Relaxed structures: F-43m ZnS(111)B on P63/m Si3N4(0001)

4 cells of ZnS(111)B on 1 of Si3N4(0001), with [10-1] along [11-20]; the film is strained by +0.0% and +0.0% in the plane and +0.0% along its normal. The learned potential PET-MAD placed the film on the substrate, for up to three pairs of terminations. DFT then relaxed up to 6 Å on each side of the interface, with the rest of the substrate held and the rest of the film rigid, and the same atoms of each slab alone.

The interface (52 N, 32 S, 39 Si and 32 Zn atoms), relaxed in r2SCAN+rVV10:
155
Lattice="7.5971 0 0 -3.7985 6.5793 0 0 0 57.6" pbc="T T F"
N -0.004 4.39 7.241
N 5.223 0.261 7.434
N 1.411 1.934 7.441
N 4.756 4.396 7.438
Si 0.042 2.711 7.707
Si -1.481 5.187 7.71
Si 1.431 5.266 7.705
Si 5.189 1.179 8.839
Si 2.226 1.498 8.841
Si 3.978 3.906 8.842
N 3.799 2.194 8.897
N -1.04 2.274 8.937
N 2.345 4.546 8.938
N -1.315 6.343 8.94
N 5.251 0.237 10.36
N 1.377 1.915 10.36
Si -0.185 2.654 10.412
N -0.002 4.386 10.358
N 4.764 4.431 10.361
Si 1.59 5.095 10.414
Si -1.41 5.412 10.414
Si 5.178 1.157 11.823
Si 2.211 1.518 11.823
N -1.023 2.185 11.837
N 3.799 2.193 11.827
Si 4.006 3.905 11.823
N 2.416 4.599 11.837
N -1.394 6.373 11.838
N 5.205 0.201 13.279
N 1.37 1.972 13.279
Si -0.215 2.672 13.279
N 0 4.386 13.279
N 4.821 4.407 13.279
Si 1.592 5.057 13.279
Si -1.377 5.43 13.279
Si 5.176 1.149 14.73
Si 2.206 1.522 14.73
N -1.022 2.172 14.73
N 3.799 2.193 14.73
Si 4.014 3.907 14.73
N 2.428 4.608 14.73
N -1.406 6.378 14.73
N 5.205 0.201 16.182
N 1.37 1.972 16.182
Si -0.215 2.672 16.182
N 0 4.386 16.182
N 4.821 4.407 16.182
Si 1.592 5.057 16.182
Si -1.377 5.43 16.182
Si 5.176 1.149 17.633
Si 2.206 1.522 17.633
N -1.022 2.172 17.633
N 3.799 2.193 17.633
Si 4.014 3.907 17.633
N 2.428 4.608 17.633
N -1.406 6.378 17.633
N 5.205 0.201 19.084
N 1.37 1.972 19.084
Si -0.215 2.672 19.084
N 0 4.386 19.084
N 4.821 4.407 19.084
Si 1.592 5.057 19.084
Si -1.377 5.43 19.084
Si 5.175 1.145 20.549
Si 2.203 1.526 20.549
N -1.021 2.165 20.526
Si 4.019 3.909 20.549
N 2.434 4.613 20.525
N -1.413 6.382 20.525
N 3.798 2.193 20.565
N 5.205 0.208 22.009
N 1.377 1.969 22.009
Si -0.209 2.67 21.961
N 0 4.387 21.959
N 4.816 4.404 22.008
Si 1.592 5.063 21.961
Si -1.381 5.427 21.961
N -1.067 2.205 23.393
N 2.425 4.553 23.393
N -1.355 6.403 23.392
Si 5.17 1.139 23.503
Si 2.201 1.535 23.503
Si 4.029 3.908 23.503
N 3.8 2.194 23.584
Si -0.185 2.688 24.764
N 0.002 4.388 24.783
Si 1.567 5.075 24.764
Si -1.377 5.399 24.763
N 5.294 0.165 24.904
N 1.296 1.915 24.903
N 4.811 4.501 24.903
Zn 5.3 0.486 26.841
Zn 1.577 1.759 26.84
S -1.021 2.445 26.755
Zn 4.537 4.345 26.841
S 2.2 4.471 26.753
S -1.173 6.246 26.754
Zn 0.004 4.391 27.566
S 5.571 0.889 29.311
S 1.79 1.317 29.311
S 4.05 4.378 29.312
S 0.005 4.388 29.78
Zn 0.006 0.002 30.143
Zn 3.606 0.094 30.214
Zn 5.722 3.074 30.214
Zn 2.083 3.417 30.214
S 0.005 0.002 32.525
S 3.804 0.002 32.525
S -1.894 3.291 32.525
S 1.904 3.291 32.525
Zn 0.005 2.195 33.3
Zn 3.804 2.195 33.3
Zn -1.894 5.484 33.3
Zn 1.904 5.484 33.3
S 0.005 2.195 35.627
S 3.804 2.195 35.627
S -1.894 5.484 35.627
S 1.904 5.484 35.627
Zn 1.904 1.098 36.402
Zn 5.703 1.098 36.402
Zn 0.005 4.388 36.402
Zn 3.804 4.388 36.402
S 1.904 1.098 38.728
S 5.703 1.098 38.728
S 0.005 4.388 38.728
S 3.804 4.388 38.728
Zn 0.005 0.002 39.504
Zn 3.804 0.002 39.504
Zn -1.894 3.291 39.504
Zn 1.904 3.291 39.504
S 0.005 0.002 41.83
S 3.804 0.002 41.83
S -1.894 3.291 41.83
S 1.904 3.291 41.83
Zn 0.005 2.195 42.606
Zn 3.804 2.195 42.606
Zn -1.894 5.484 42.606
Zn 1.904 5.484 42.606
S 3.799 2.194 44.886
S 0.004 2.269 44.945
S -1.83 5.447 44.945
S 1.836 5.447 44.945
Zn 1.888 1.09 45.586
Zn 5.712 1.093 45.581
Zn 3.802 4.403 45.582
Zn 0.004 4.387 46.071
S 1.894 1.096 47.891
S 5.699 1.097 47.888
S 3.796 4.391 47.888
Zn 7.595 0.001 48.109
S 0.003 4.386 48.51
Zn 3.796 0.273 48.994
Zn 2.13 3.159 48.989
Zn 5.46 3.157 48.99
S 3.794 2.196 50.428

The strained slab of F-43m ZnS(111)B alone (32 S and 32 Zn atoms), relaxed in r2SCAN+rVV10:
64
Lattice="7.5971 0 0 -3.7985 6.5793 0 0 0 38.4" pbc="T T F"
S 0.004 2.248 7.086
S -1.856 5.467 7.086
S 1.862 5.467 7.086
Zn 1.504 0.874 8.026
Zn 6.101 0.874 8.026
Zn 0.003 4.395 7.979
Zn 3.801 4.854 8.026
S 1.922 1.111 10.292
S 5.687 1.111 10.292
S 0.006 4.391 10.321
S 3.804 4.371 10.291
Zn 0.006 0.004 11.087
Zn -1.875 3.305 11.072
Zn 1.887 3.305 11.072
Zn 0.006 6.563 11.072
S -1.889 3.289 13.4
S 1.91 3.289 13.4
S -3.788 6.579 13.4
S 0.011 6.579 13.4
Zn 0.011 2.192 14.176
Zn 3.809 2.192 14.176
Zn -1.889 5.482 14.176
Zn 1.91 5.482 14.176
S 0.011 2.192 16.502
S 3.809 2.192 16.502
S -1.889 5.482 16.502
S 1.91 5.482 16.502
Zn 1.91 1.096 17.278
Zn 5.708 1.096 17.278
Zn 0.011 4.385 17.278
Zn 3.809 4.385 17.278
S 1.91 1.096 19.604
S 5.708 1.096 19.604
S 0.011 4.385 19.604
S 3.809 4.385 19.604
Zn -1.889 3.289 20.38
Zn 1.91 3.289 20.38
Zn -3.788 6.579 20.38
Zn 0.011 6.579 20.38
S -1.889 3.289 22.706
S 1.91 3.289 22.706
S -3.788 6.579 22.706
S 0.011 6.579 22.706
Zn 0.011 2.192 23.482
Zn 3.809 2.192 23.482
Zn -1.889 5.482 23.482
Zn 1.91 5.482 23.482
S 3.804 2.191 25.762
S 0.01 2.267 25.821
S -1.825 5.445 25.821
S 1.842 5.445 25.821
Zn 1.893 1.088 26.461
Zn 5.718 1.09 26.457
Zn 3.807 4.401 26.458
Zn 0.01 4.385 26.947
S 1.9 1.094 28.767
S 5.704 1.095 28.764
S 3.802 4.389 28.764
Zn -3.795 6.578 28.985
S 0.009 4.384 29.386
Zn 3.801 0.271 29.87
Zn 2.135 3.157 29.865
Zn 5.465 3.155 29.866
S 3.799 2.194 31.304
